Relaxed structures from a DFT study of these cases:
- (2,4-dimethylpentadienyl)(ethylcyclopentadienyl)ruthenium adsorbed on AlN(0001), with NH2 on three in four of the top Al atoms and NH3 on the rest
- the reaction N-H* + Ru(EtCp)(dmpd) → N-Ru(EtCp)* + Hdmpd (Ru(EtCp)(dmpd) = (2,4-dimethylpentadienyl)(ethylcyclopentadienyl)ruthenium) on AlN(0001), with NH2 on three in four of the top Al atoms and NH3 on the rest
- the reaction N-H* + Ru(EtCp)(dmpd) → N-Ru(dmpd)* + EtCpH (Ru(EtCp)(dmpd) = (2,4-dimethylpentadienyl)(ethylcyclopentadienyl)ruthenium) on AlN(0001), with NH2 on three in four of the top Al atoms and NH3 on the rest

They can include metastable forms and reference structures, such as a clean host or a free molecule. Learned potentials proposed many of the starting structures, and made any amorphous part.

A slab (Al48C7H44N60Ru), relaxed in r2SCAN+rVV10 with the first 57 atoms held:
160
Lattice="10.7517 0 0 -5.3759 9.3113 0 0 0 32.5" pbc="T T F"
H 1.787 0.009 6
H -0.886 1.552 6
H 1.786 3.095 6
H 7.163 3.113 6
H 4.49 4.656 6
H 1.787 6.216 6
H 7.163 6.199 6
H -0.885 7.759 6
H 1.787 9.303 6
N 7.169 0.002 7.022
N 4.48 1.552 7.023
N 9.854 1.552 7.022
N 1.793 3.106 7.022
N 7.169 3.103 7.022
N -0.896 4.656 7.023
N 4.478 4.656 7.022
N -3.583 6.209 7.023
N 1.793 6.206 7.022
N -0.897 7.76 7.023
N 4.48 7.759 7.023
N -3.583 9.31 7.023
Al 3.621 0.063 7.587
Al 0.896 1.552 7.617
Al 6.199 1.552 7.587
Al 3.62 3.04 7.587
Al -1.755 3.167 7.587
Al 0.823 4.656 7.587
Al 6.272 4.656 7.617
Al -1.755 6.144 7.587
Al 3.62 6.271 7.587
Al 0.896 7.76 7.617
Al 6.199 7.759 7.587
Al 3.621 9.248 7.587
N 3.584 0 9.482
N 8.96 0 9.482
N 0.896 1.552 9.482
N 6.272 1.552 9.482
N -1.792 3.104 9.482
N 3.584 3.104 9.482
N 0.896 4.656 9.482
N 6.272 4.656 9.482
N -1.792 6.208 9.482
N 3.584 6.208 9.482
N -4.48 7.759 9.482
N 0.896 7.759 9.482
Al 1.792 0 10.07
Al 7.168 0 10.07
Al -0.896 1.552 10.07
Al 4.48 1.552 10.07
Al 1.792 3.104 10.07
Al 7.168 3.104 10.07
Al -0.896 4.656 10.07
Al 4.48 4.656 10.07
Al -3.584 6.208 10.07
Al 1.792 6.208 10.07
Al -0.896 7.759 10.07
Al 4.48 7.759 10.07
N -0.889 1.551 11.95
N 7.163 3.11 11.948
N 4.485 4.654 11.948
N 1.788 6.212 11.947
N -0.896 7.759 11.95
N 4.484 7.763 11.949
N 1.791 9.309 11.946
N 1.789 0.002 11.957
N 4.479 1.551 11.963
N 1.794 3.096 11.952
N -0.897 4.654 11.955
N 7.163 6.207 11.954
Al 3.587 6.211 12.546
Al 8.96 0.002 12.566
Al 0.896 1.55 12.592
Al 6.28 1.552 12.558
Al 3.584 3.11 12.567
Al 8.955 3.095 12.557
Al 0.902 4.65 12.552
Al 6.271 4.659 12.583
Al -1.797 6.21 12.563
Al -4.481 7.761 12.581
Al 0.893 7.764 12.57
Al -1.797 9.303 12.57
N 8.951 0.006 14.439
N 6.281 1.553 14.439
N 8.947 3.095 14.433
N 0.904 4.646 14.43
N -1.794 6.201 14.447
N 3.581 6.211 14.411
N 0.892 7.763 14.446
N 0.899 1.552 14.478
N 3.592 3.113 14.462
N 6.264 4.663 14.466
N 6.269 7.762 14.468
N -1.789 9.301 14.458
Al 4.488 1.551 14.968
Al -0.892 4.641 14.961
Al 1.803 6.212 15.015
Al 4.455 7.758 15.049
Al 1.794 0.001 15.098
Al 9.852 1.546 15.083
Al 1.796 3.105 15.095
Al 7.16 3.111 15.065
Al 4.461 4.685 15.067
Al -3.586 6.213 15.082
Al -0.889 7.742 15.083
Al 1.791 9.304 15.066
N 7.044 0.015 16.93
N 1.898 0.122 16.95
N 4.565 1.446 16.912
N 9.844 1.514 16.934
N 7.194 3.175 16.93
N -0.887 4.551 16.903
N 4.436 4.898 16.95
N 1.755 6.14 16.879
N 7.101 6.202 16.932
N -0.859 7.584 16.928
N 4.38 7.745 16.922
N 1.75 3.133 16.955
H 5.407 0.855 17.14
H 1.496 5.193 17.131
H -0.069 3.991 17.199
H -1.757 4.08 17.2
H 5.358 5.315 17.15
H 0.946 6.681 17.185
H 5.318 7.537 17.248
H 4.223 8.709 17.225
H 7.815 0.541 17.334
H 3.686 1.039 17.253
H 1.867 2.188 17.318
H 6.534 3.817 17.346
H -0.823 5.497 17.287
H -0.066 1.895 17.352
H 9.091 2.036 17.367
H 4.708 2.342 17.359
H 7.082 2.301 17.43
H -1.713 7.277 17.372
H 1.818 8.412 17.356
H -2.871 8.778 17.421
H 1.03 0.176 17.471
H 2.392 3.719 17.481
H 4.38 4.068 17.524
H 7.524 5.497 17.516
H -3.682 7.066 17.453
H -0.371 8.227 17.536
Ru 3.386 6.344 18.295
H 4.671 9.303 19.423
H 6.01 8.185 19.637
H 1.103 5.815 19.957
C 2.149 6.093 19.996
C 4.1 7.343 20.026
C 2.661 7.437 19.982
H 2.082 8.351 19.992
C 3.243 5.179 20.078
C 4.459 5.961 20.104
C 5.048 8.497 20.062
H 3.163 4.104 20.166
H 5.469 5.582 20.197
H 0.573 0.562 21.489
C 5.264 9.023 21.483
H 9.694 0.034 21.921
H 5.678 8.245 22.126

A slab (Al48C7H44N60Ru), relaxed in r2SCAN+rVV10 with the first 57 atoms held:
160
Lattice="10.7517 0 0 -5.3759 9.3113 0 0 0 32.5" pbc="T T F"
H 1.787 0.009 6
H -0.886 1.552 6
H 1.786 3.095 6
H 7.163 3.113 6
H 4.49 4.656 6
H 1.787 6.216 6
H 7.163 6.199 6
H -0.885 7.759 6
H 1.787 9.303 6
N 7.169 0.002 7.022
N 4.48 1.552 7.023
N 9.854 1.552 7.022
N 1.793 3.106 7.022
N 7.169 3.103 7.022
N -0.896 4.656 7.023
N 4.478 4.656 7.022
N -3.583 6.209 7.023
N 1.793 6.206 7.022
N -0.897 7.76 7.023
N 4.48 7.759 7.023
N -3.583 9.31 7.023
Al 3.621 0.063 7.587
Al 0.896 1.552 7.617
Al 6.199 1.552 7.587
Al 3.62 3.04 7.587
Al -1.755 3.167 7.587
Al 0.823 4.656 7.587
Al 6.272 4.656 7.617
Al -1.755 6.144 7.587
Al 3.62 6.271 7.587
Al 0.896 7.76 7.617
Al 6.199 7.759 7.587
Al 3.621 9.248 7.587
N 3.584 0 9.482
N 8.96 0 9.482
N 0.896 1.552 9.482
N 6.272 1.552 9.482
N -1.792 3.104 9.482
N 3.584 3.104 9.482
N 0.896 4.656 9.482
N 6.272 4.656 9.482
N -1.792 6.208 9.482
N 3.584 6.208 9.482
N -4.48 7.759 9.482
N 0.896 7.759 9.482
Al 1.792 0 10.07
Al 7.168 0 10.07
Al -0.896 1.552 10.07
Al 4.48 1.552 10.07
Al 1.792 3.104 10.07
Al 7.168 3.104 10.07
Al -0.896 4.656 10.07
Al 4.48 4.656 10.07
Al -3.584 6.208 10.07
Al 1.792 6.208 10.07
Al -0.896 7.759 10.07
Al 4.48 7.759 10.07
N 7.163 3.106 11.948
N 4.485 4.653 11.948
N 1.786 6.211 11.948
N 7.167 6.205 11.947
N 4.482 7.764 11.945
N 1.79 9.309 11.95
N 1.789 0.005 11.954
N 4.481 1.55 11.962
N -0.889 1.554 11.951
N 1.792 3.099 11.953
N -0.896 4.656 11.961
N -0.894 7.758 11.952
Al 3.585 6.212 12.537
Al 8.961 0.004 12.565
Al 0.896 1.553 12.592
Al 6.279 1.551 12.568
Al 3.582 3.105 12.564
Al 8.953 3.097 12.563
Al 0.902 4.651 12.562
Al 6.276 4.658 12.575
Al -1.798 6.212 12.566
Al -4.479 7.758 12.568
Al 0.895 7.763 12.576
Al -1.797 9.304 12.567
N 8.957 0.007 14.438
N 8.942 3.102 14.44
N 3.582 6.214 14.4
N 6.273 7.751 14.443
N 6.277 1.548 14.455
N 0.9 1.559 14.478
N 3.587 3.108 14.456
N 0.906 4.651 14.452
N 6.272 4.664 14.451
N -1.795 6.207 14.453
N 0.897 7.759 14.457
N -1.794 9.3 14.452
Al 4.482 1.546 14.984
Al -0.9 4.645 14.966
Al 4.481 4.688 15.02
Al 1.815 6.217 15.023
Al 4.47 7.757 15.028
Al 9.85 1.551 15.091
Al 1.797 3.104 15.102
Al 7.15 3.107 15.092
Al 7.167 6.207 15.092
Al -0.891 7.748 15.081
Al -3.592 9.305 15.077
Al 1.8 9.305 15.077
N 1.846 0.059 16.943
N 4.494 1.402 16.931
N 9.826 1.549 16.94
N 7.109 3.116 16.933
N -0.865 4.642 16.913
N 4.398 4.733 16.903
N -3.53 6.125 16.933
N 1.859 6.139 16.904
N -0.815 7.634 16.943
N 4.471 7.727 16.901
N 1.714 9.305 16.941
N 1.736 3.066 16.971
H 3.759 3.979 17.132
H 1.555 5.205 17.147
H 5.328 0.83 17.177
H 3.616 0.932 17.222
H -0.073 4.066 17.228
H -0.779 5.623 17.233
H 5.449 7.667 17.167
H 4.212 8.665 17.215
H 0.956 0.366 17.33
H 7.762 0.644 17.336
H -0.124 2.016 17.349
H 1.849 2.125 17.338
H 9.021 2.06 17.293
H -1.729 4.231 17.266
H 5.293 4.415 17.265
H 1.118 6.707 17.303
H -0.046 8.191 17.309
H -3.427 8.43 17.314
H 4.586 2.288 17.413
H 7.11 4.009 17.41
H -1.624 7.983 17.44
H 2.012 8.428 17.368
H 6.413 6.096 17.544
H -2.724 6.385 17.479
H 6.886 2.364 17.565
H 2.165 3.677 17.657
Ru 3.588 6.271 18.27
H 4.808 9.276 19.353
H -4.559 8.215 19.554
H 1.393 5.65 20.031
C 4.744 5.929 20.035
C 2.427 5.97 20.023
C 2.884 7.335 19.991
C 4.323 7.298 19.977
H 2.271 8.225 20.028
C 5.225 8.489 19.991
H 3.529 4.024 20.143
C 3.559 5.102 20.059
H 5.769 5.592 20.111
H 0.723 0.586 21.4
C 5.436 9.03 21.406
H 9.861 0.021 21.849
H 5.875 8.269 22.053

A slab (Al48H36N60), relaxed in r2SCAN+rVV10 with the first 57 atoms held:
144
Lattice="10.7517 0 0 -5.3759 9.3113 0 0 0 32.5" pbc="T T F"
H 1.787 0.009 6
H -0.886 1.552 6
H 1.786 3.095 6
H 7.163 3.113 6
H 4.49 4.656 6
H 1.787 6.216 6
H 7.163 6.199 6
H -0.885 7.759 6
H 1.787 9.303 6
N 7.169 0.002 7.022
N 4.48 1.552 7.023
N 9.854 1.552 7.022
N 1.793 3.106 7.022
N 7.169 3.103 7.022
N -0.896 4.656 7.023
N 4.478 4.656 7.022
N -3.583 6.209 7.023
N 1.793 6.206 7.022
N -0.897 7.76 7.023
N 4.48 7.759 7.023
N -3.583 9.31 7.023
Al 3.621 0.063 7.587
Al 0.896 1.552 7.617
Al 6.199 1.552 7.587
Al 3.62 3.04 7.587
Al -1.755 3.167 7.587
Al 0.823 4.656 7.587
Al 6.272 4.656 7.617
Al -1.755 6.144 7.587
Al 3.62 6.271 7.587
Al 0.896 7.76 7.617
Al 6.199 7.759 7.587
Al 3.621 9.248 7.587
N 3.584 0 9.482
N 8.96 0 9.482
N 0.896 1.552 9.482
N 6.272 1.552 9.482
N -1.792 3.104 9.482
N 3.584 3.104 9.482
N 0.896 4.656 9.482
N 6.272 4.656 9.482
N -1.792 6.208 9.482
N 3.584 6.208 9.482
N -4.48 7.759 9.482
N 0.896 7.759 9.482
Al 1.792 0 10.07
Al 7.168 0 10.07
Al -0.896 1.552 10.07
Al 4.48 1.552 10.07
Al 1.792 3.104 10.07
Al 7.168 3.104 10.07
Al -0.896 4.656 10.07
Al 4.48 4.656 10.07
Al -3.584 6.208 10.07
Al 1.792 6.208 10.07
Al -0.896 7.759 10.07
Al 4.48 7.759 10.07
N 1.791 0.007 11.945
N 7.163 6.203 11.945
N -0.889 7.757 11.945
N -0.892 1.549 11.951
N 4.48 1.554 11.958
N 1.787 3.103 11.951
N 7.169 3.108 11.951
N -0.894 4.655 11.957
N 4.483 4.652 11.951
N 1.794 6.213 11.951
N 4.478 7.759 11.958
N 1.788 9.31 11.952
Al 8.954 0.003 12.567
Al 0.895 1.554 12.582
Al 6.278 1.556 12.567
Al 3.576 3.107 12.567
Al 8.96 3.097 12.567
Al 0.903 4.661 12.567
Al 6.271 4.654 12.582
Al -1.798 6.212 12.553
Al 3.585 6.199 12.567
Al -4.473 7.762 12.553
Al 0.898 7.759 12.582
Al -1.792 9.304 12.553
N -1.804 6.212 14.427
N -4.47 7.768 14.427
N -1.789 9.298 14.428
N 0.896 1.554 14.46
N 6.275 1.564 14.451
N -1.783 3.096 14.451
N 3.564 3.099 14.452
N 0.902 4.675 14.452
N 6.271 4.654 14.461
N 3.598 6.193 14.452
N 0.898 7.759 14.461
N 3.572 9.308 14.451
Al 4.474 1.544 14.97
Al -0.9 4.665 14.97
Al 4.49 7.758 14.97
Al 1.801 0.004 15.063
Al 7.155 0.005 15.089
Al 9.859 1.538 15.088
Al 1.768 3.111 15.085
Al 7.179 3.113 15.089
Al 4.486 4.632 15.084
Al 1.81 6.225 15.085
Al 7.16 6.213 15.063
Al -0.897 7.749 15.064
N 1.874 0.101 16.924
N 7.005 0.054 16.933
N 9.885 1.38 16.931
N 4.42 1.468 16.901
N 1.577 3.162 16.927
N 7.296 3.217 16.933
N 4.534 4.442 16.927
N -0.942 4.746 16.901
N 7.039 6.231 16.924
N 1.947 6.362 16.928
N -0.853 7.637 16.924
N 4.584 7.749 16.901
H 1.022 0.562 17.238
H 5.207 0.884 17.212
H 3.516 1.027 17.175
H -1.84 4.352 17.209
H 7.064 5.264 17.242
H -0.874 5.749 17.176
H 5.421 7.189 17.173
H -0.027 8.142 17.24
H 4.693 8.723 17.213
H 4.516 2.418 17.269
H -0.164 4.19 17.267
H 3.715 7.355 17.271
H 7.171 0.916 17.43
H 9.044 1.09 17.409
H 7.951 2.631 17.427
H 1.79 4.026 17.404
H 3.676 4.191 17.397
H 2.589 5.745 17.405
H -2.927 6.661 17.398
H -1.617 8.103 17.399
H -3.521 8.518 17.4
H -0.372 2.076 17.473
H 1.877 2.385 17.501
H 6.439 3.315 17.462
H 5.047 5.095 17.503
H 1.122 6.485 17.499
H 1.973 8.576 17.465

A slab (Al48C7H46N60Ru), relaxed in r2SCAN+rVV10 with the first 57 atoms held:
162
Lattice="10.7517 0 0 -5.3759 9.3113 0 0 0 32.5" pbc="T T F"
H 1.787 0.009 6
H -0.886 1.552 6
H 1.786 3.095 6
H 7.163 3.113 6
H 4.49 4.656 6
H 1.787 6.216 6
H 7.163 6.199 6
H -0.885 7.759 6
H 1.787 9.303 6
N 7.169 0.002 7.022
N 4.48 1.552 7.023
N 9.854 1.552 7.022
N 1.793 3.106 7.022
N 7.169 3.103 7.022
N -0.896 4.656 7.023
N 4.478 4.656 7.022
N -3.583 6.209 7.023
N 1.793 6.206 7.022
N -0.897 7.76 7.023
N 4.48 7.759 7.023
N -3.583 9.31 7.023
Al 3.621 0.063 7.587
Al 0.896 1.552 7.617
Al 6.199 1.552 7.587
Al 3.62 3.04 7.587
Al -1.755 3.167 7.587
Al 0.823 4.656 7.587
Al 6.272 4.656 7.617
Al -1.755 6.144 7.587
Al 3.62 6.271 7.587
Al 0.896 7.76 7.617
Al 6.199 7.759 7.587
Al 3.621 9.248 7.587
N 3.584 0 9.482
N 8.96 0 9.482
N 0.896 1.552 9.482
N 6.272 1.552 9.482
N -1.792 3.104 9.482
N 3.584 3.104 9.482
N 0.896 4.656 9.482
N 6.272 4.656 9.482
N -1.792 6.208 9.482
N 3.584 6.208 9.482
N -4.48 7.759 9.482
N 0.896 7.759 9.482
Al 1.792 0 10.07
Al 7.168 0 10.07
Al -0.896 1.552 10.07
Al 4.48 1.552 10.07
Al 1.792 3.104 10.07
Al 7.168 3.104 10.07
Al -0.896 4.656 10.07
Al 4.48 4.656 10.07
Al -3.584 6.208 10.07
Al 1.792 6.208 10.07
Al -0.896 7.759 10.07
Al 4.48 7.759 10.07
N 1.799 0.011 11.944
N 7.157 0 11.946
N -0.891 1.552 11.944
N 1.787 3.106 11.948
N 7.171 3.109 11.948
N 4.485 4.645 11.946
N 1.789 6.212 11.947
N 7.165 6.203 11.945
N -0.893 7.755 11.949
N 4.48 1.552 11.957
N -0.896 4.656 11.957
N 4.479 7.758 11.99
Al 8.936 0.029 12.541
Al 3.57 6.17 12.544
Al -4.442 7.768 12.537
Al 0.898 1.558 12.582
Al 6.275 1.562 12.57
Al -1.79 3.1 12.572
Al 3.575 3.101 12.573
Al 0.897 4.66 12.572
Al 6.274 4.651 12.586
Al -1.796 6.208 12.572
Al 0.891 7.759 12.588
Al -1.784 9.305 12.572
N 0.895 1.557 14.448
N 6.281 1.568 14.444
N -1.773 3.083 14.448
N 0.902 4.681 14.449
N -1.819 6.202 14.449
N 3.596 6.182 14.445
N -4.466 7.788 14.43
N 3.561 9.31 14.438
N 3.569 3.1 14.451
N 6.273 4.656 14.454
N 0.894 7.759 14.459
N -1.782 9.298 14.451
Al 4.482 7.757 14.679
Al 4.484 1.55 14.988
Al -0.898 4.654 14.987
Al 1.806 0.036 15.094
Al 7.137 0.004 15.101
Al 9.865 1.53 15.104
Al 1.77 3.113 15.093
Al 7.187 3.119 15.097
Al 4.499 4.623 15.109
Al 1.803 6.226 15.11
Al 7.139 6.214 15.098
Al -0.895 7.734 15.094
N 6.984 0.015 16.94
N 1.938 0.145 16.928
N 9.787 1.383 16.929
N 4.533 1.539 16.915
N 1.575 3.167 16.923
N 7.352 3.25 16.924
N 4.537 4.437 16.943
N -0.909 4.633 16.909
N 1.982 6.305 16.921
N 6.925 6.308 16.899
N -0.86 7.523 16.926
H 5.353 0.967 17.203
H 4.64 2.519 17.219
H -0.155 4.004 17.223
H -1.836 4.283 17.209
H -0.745 5.595 17.233
H 3.65 1.146 17.263
H 7.979 2.562 17.335
H 1.846 8.402 17.295
H -2.833 8.765 17.349
H 9.636 0.483 17.367
H 7.565 0.694 17.416
H -0.222 1.856 17.431
H 1.812 4.039 17.38
H 3.658 4.298 17.419
H 5.084 5.131 17.438
H 2.811 6.057 17.435
H -1.739 7.269 17.363
H 1.076 0.16 17.461
H 1.892 2.369 17.461
H 6.514 3.351 17.481
H 7.091 5.493 17.473
H 1.209 6.504 17.539
H -3.931 7.13 17.471
H -0.351 8.181 17.502
H 4.733 7.243 17.724
N 4.545 7.666 18.629
H 3.592 8.025 18.656
H 5.944 4.92 19.73
H -3.141 9.304 19.673
H -3.228 5.8 19.833
H -2.564 7.591 19.765
C -3.272 8.328 20.137
C 6.496 5.744 20.183
Ru 5.556 7.574 20.239
C -3.653 8.374 21.525
H 1.443 1.192 21.556
H 4.532 4.623 21.642
C 6.157 6.021 21.556
C 1.682 0.382 22.249
C 6.575 7.231 22.179
C 5.24 5.104 22.318
H 2.662 0.609 22.68
H 5.818 4.307 22.799
H 0.948 0.388 23.056
H 4.68 5.631 23.092
H 6.16 7.411 23.168

A slab (Al48C7H46N60Ru), relaxed in r2SCAN+rVV10 with the first 57 atoms held:
162
Lattice="10.7517 0 0 -5.3759 9.3113 0 0 0 32.5" pbc="T T F"
H 1.787 0.009 6
H -0.886 1.552 6
H 1.786 3.095 6
H 7.163 3.113 6
H 4.49 4.656 6
H 1.787 6.216 6
H 7.163 6.199 6
H -0.885 7.759 6
H 1.787 9.303 6
N 7.169 0.002 7.022
N 4.48 1.552 7.023
N 9.854 1.552 7.022
N 1.793 3.106 7.022
N 7.169 3.103 7.022
N -0.896 4.656 7.023
N 4.478 4.656 7.022
N -3.583 6.209 7.023
N 1.793 6.206 7.022
N -0.897 7.76 7.023
N 4.48 7.759 7.023
N -3.583 9.31 7.023
Al 3.621 0.063 7.587
Al 0.896 1.552 7.617
Al 6.199 1.552 7.587
Al 3.62 3.04 7.587
Al -1.755 3.167 7.587
Al 0.823 4.656 7.587
Al 6.272 4.656 7.617
Al -1.755 6.144 7.587
Al 3.62 6.271 7.587
Al 0.896 7.76 7.617
Al 6.199 7.759 7.587
Al 3.621 9.248 7.587
N 3.584 0 9.482
N 8.96 0 9.482
N 0.896 1.552 9.482
N 6.272 1.552 9.482
N -1.792 3.104 9.482
N 3.584 3.104 9.482
N 0.896 4.656 9.482
N 6.272 4.656 9.482
N -1.792 6.208 9.482
N 3.584 6.208 9.482
N -4.48 7.759 9.482
N 0.896 7.759 9.482
Al 1.792 0 10.07
Al 7.168 0 10.07
Al -0.896 1.552 10.07
Al 4.48 1.552 10.07
Al 1.792 3.104 10.07
Al 7.168 3.104 10.07
Al -0.896 4.656 10.07
Al 4.48 4.656 10.07
Al -3.584 6.208 10.07
Al 1.792 6.208 10.07
Al -0.896 7.759 10.07
Al 4.48 7.759 10.07
N 1.791 0.003 11.948
N -0.892 1.548 11.948
N 1.79 3.101 11.949
N 7.167 3.109 11.95
N 7.165 6.202 11.947
N 4.48 1.552 11.961
N -0.894 4.657 11.956
N 4.482 4.655 11.953
N 1.793 6.214 11.952
N -0.892 7.762 11.951
N 4.476 7.756 11.952
N 1.791 9.309 11.952
Al 6.269 7.758 12.547
Al 0.896 1.553 12.575
Al 6.28 1.555 12.564
Al 3.579 3.109 12.567
Al 8.961 3.097 12.559
Al 0.905 4.659 12.563
Al 6.269 4.655 12.579
Al -1.795 6.213 12.556
Al 3.583 6.204 12.576
Al 0.897 7.76 12.584
Al -1.795 9.308 12.563
Al 3.583 9.309 12.57
N 0.899 1.544 14.449
N 6.279 1.563 14.445
N -1.781 3.098 14.437
N 0.906 4.661 14.442
N -1.799 6.215 14.439
N -4.48 7.758 14.417
N 3.577 3.102 14.453
N 6.271 4.662 14.46
N 3.59 6.199 14.461
N 0.892 7.761 14.462
N -1.802 9.309 14.457
N 3.583 9.304 14.451
Al 4.483 1.551 14.977
Al -0.891 4.657 14.957
Al 7.155 6.222 15.043
Al 4.494 7.761 15.036
Al -3.603 9.295 15.041
Al 7.167 0.003 15.078
Al 9.853 1.54 15.077
Al 1.779 3.096 15.084
Al 7.183 3.119 15.084
Al 4.486 4.645 15.085
Al 1.803 6.212 15.09
Al -0.894 7.758 15.074
N 7.044 0.034 16.934
N 9.767 1.518 16.919
N 4.638 1.629 16.918
N 1.634 3.187 16.924
N 7.357 3.233 16.915
N 4.57 4.492 16.942
N -0.892 4.669 16.891
N 1.789 6.134 16.936
N -3.535 6.292 16.934
N -0.856 7.686 16.932
N 4.563 7.665 16.927
N -3.685 9.248 16.938
H 4.714 2.65 17.135
H 4.345 6.686 17.104
H 1.12 0.726 17.229
H 5.513 1.11 17.164
H -0.095 4.113 17.228
H -1.787 4.256 17.204
H -0.801 5.64 17.217
H -2.563 6.47 17.16
H 8.023 2.553 17.282
H 1.817 4.138 17.252
H 7.108 5.329 17.257
H 3.77 8.171 17.311
H -0.108 8.256 17.317
H 1.782 8.424 17.342
H 2.588 0.074 17.38
H 7.717 0.649 17.381
H 9.888 0.626 17.379
H -0.32 2.142 17.367
H 3.679 4.506 17.423
H 0.967 6.474 17.418
H 3.882 1.257 17.476
H 6.547 3.268 17.515
H 5.216 5.042 17.498
H 2.588 6.395 17.489
H -1.672 7.915 17.484
H 2.038 2.533 17.579
Ru 6.258 7.728 18.321
H -2.015 5.385 19.321
H 2.889 8.311 19.302
H 10.019 0.543 19.442
H 7.182 4.551 19.5
H -1.822 7.682 19.482
H 3.153 6.567 19.556
C -2.863 7.87 19.745
C 5.402 9.128 19.73
C -2.933 5.338 19.908
C 3.403 7.568 19.914
C -3.617 6.677 19.958
C 4.887 7.815 19.957
C 5.721 6.675 20.142
H 5.232 5.709 20.249
H 0.781 0.249 20.376
H -2.977 8.737 20.384
H -2.646 5.046 20.923
H 2.996 7.665 20.926

A slab (Al48C14H56N60Ru), relaxed in r2SCAN+rVV10 with the first 57 atoms held:
179
Lattice="10.7517 0 0 -5.3759 9.3113 0 0 0 32.5" pbc="T T F"
H 1.787 0.009 6
H -0.886 1.552 6
H 1.786 3.095 6
H 7.163 3.113 6
H 4.49 4.656 6
H 1.787 6.216 6
H 7.163 6.199 6
H -0.885 7.759 6
H 1.787 9.303 6
N 7.169 0.002 7.022
N 4.48 1.552 7.023
N 9.854 1.552 7.022
N 1.793 3.106 7.022
N 7.169 3.103 7.022
N -0.896 4.656 7.023
N 4.478 4.656 7.022
N -3.583 6.209 7.023
N 1.793 6.206 7.022
N -0.897 7.76 7.023
N 4.48 7.759 7.023
N -3.583 9.31 7.023
Al 3.621 0.063 7.587
Al 0.896 1.552 7.617
Al 6.199 1.552 7.587
Al 3.62 3.04 7.587
Al -1.755 3.167 7.587
Al 0.823 4.656 7.587
Al 6.272 4.656 7.617
Al -1.755 6.144 7.587
Al 3.62 6.271 7.587
Al 0.896 7.76 7.617
Al 6.199 7.759 7.587
Al 3.621 9.248 7.587
N 3.584 0 9.482
N 8.96 0 9.482
N 0.896 1.552 9.482
N 6.272 1.552 9.482
N -1.792 3.104 9.482
N 3.584 3.104 9.482
N 0.896 4.656 9.482
N 6.272 4.656 9.482
N -1.792 6.208 9.482
N 3.584 6.208 9.482
N -4.48 7.759 9.482
N 0.896 7.759 9.482
Al 1.792 0 10.07
Al 7.168 0 10.07
Al -0.896 1.552 10.07
Al 4.48 1.552 10.07
Al 1.792 3.104 10.07
Al 7.168 3.104 10.07
Al -0.896 4.656 10.07
Al 4.48 4.656 10.07
Al -3.584 6.208 10.07
Al 1.792 6.208 10.07
Al -0.896 7.759 10.07
Al 4.48 7.759 10.07
N 1.791 0.006 11.948
N -0.889 1.553 11.947
N 7.164 3.11 11.947
N 7.163 6.204 11.948
N -0.891 7.758 11.948
N 1.789 9.306 11.947
N 4.477 1.554 11.957
N 1.79 3.103 11.955
N -0.894 4.657 11.957
N 4.481 4.654 11.954
N 1.792 6.21 11.954
N 4.48 7.757 11.957
Al 8.958 0.006 12.552
Al 0.898 1.554 12.584
Al 6.276 1.553 12.554
Al 3.579 3.108 12.573
Al 8.956 3.1 12.555
Al 0.901 4.658 12.573
Al 6.269 4.657 12.583
Al -1.798 6.212 12.559
Al 3.583 6.202 12.572
Al -4.473 7.763 12.558
Al 0.896 7.757 12.58
Al -1.794 9.305 12.56
N 8.96 0.009 14.426
N 6.277 1.551 14.429
N 8.953 3.099 14.43
N -1.803 6.212 14.437
N -4.47 7.769 14.436
N -1.791 9.301 14.439
N 0.9 1.556 14.465
N 3.577 3.101 14.464
N 0.896 4.664 14.463
N 6.267 4.657 14.463
N 3.59 6.204 14.461
N 0.897 7.755 14.46
Al 4.487 1.542 14.976
Al -0.91 4.654 14.975
Al 4.486 7.773 14.969
Al 1.798 0.008 15.076
Al 7.17 0.002 15.059
Al 9.853 1.554 15.068
Al 1.781 3.107 15.098
Al 7.167 3.102 15.07
Al 4.483 4.646 15.096
Al 1.798 6.217 15.094
Al 7.156 6.21 15.071
Al -0.891 7.752 15.071
N 7.131 0.014 16.917
N 1.875 0.087 16.938
N 4.533 1.45 16.914
N 9.876 1.509 16.929
N 1.655 3.146 16.945
N 7.198 3.155 16.93
N 4.504 4.512 16.945
N -1.012 4.674 16.909
N 7.038 6.244 16.931
N 1.902 6.309 16.944
N -0.875 7.641 16.926
N 4.543 7.843 16.903
H 5.38 0.911 17.178
H 3.672 0.975 17.235
H -0.069 2.061 17.227
H 6.317 3.569 17.236
H -1.899 4.211 17.189
H -0.994 5.667 17.207
H 5.387 7.326 17.212
H 1.809 8.354 17.227
H 4.585 8.838 17.191
H 7.951 0.443 17.334
H 1.081 0.579 17.334
H 4.6 2.393 17.301
H -0.227 4.159 17.311
H 7.011 5.313 17.333
H 3.693 7.419 17.28
H 9.095 1.982 17.37
H 7.206 2.248 17.384
H 1.759 4.034 17.415
H 3.668 4.163 17.392
H 2.613 5.746 17.39
H -2.912 6.671 17.381
H -0.049 8.018 17.377
H -1.63 8.136 17.386
H -3.534 8.495 17.398
H 2.028 2.41 17.53
H 4.938 5.208 17.537
H 1.087 6.345 17.541
H 6.398 0.462 19.156
H -0.585 5.924 19.431
H -1.997 7.047 19.392
H 2.794 7.648 19.366
H 9.555 0.414 19.543
H -2.52 8.731 19.81
H 5.183 8.306 19.852
H 1.139 5.764 19.972
C -2.02 7.823 20.144
C 6.381 0.293 20.223
C 0.129 6.084 20.227
C 4.34 8.891 20.229
C 3.083 8.026 20.351
C 1.932 8.777 20.94
H 4.671 1.548 20.955
H 3.297 7.15 20.972
C 5.482 0.87 21.18
Ru -0.132 8.01 21.176
H 4.622 9.304 21.2
C -2.198 7.504 21.525
C -0.227 5.897 21.599
H 2.146 0.01 22.001
H 1.734 5.28 22.208
C -1.386 6.516 22.158
C 1.605 8.861 22.325
H -4.144 7.861 22.352
C -3.142 8.303 22.382
C 5.857 0.411 22.476
H 0.473 4.093 22.522
C 0.698 5.164 22.532
H 2.117 8.337 23.12
H -1.516 6.405 23.231
H 5.374 0.669 23.406
H -2.818 8.344 23.423
H 0.614 5.52 23.56
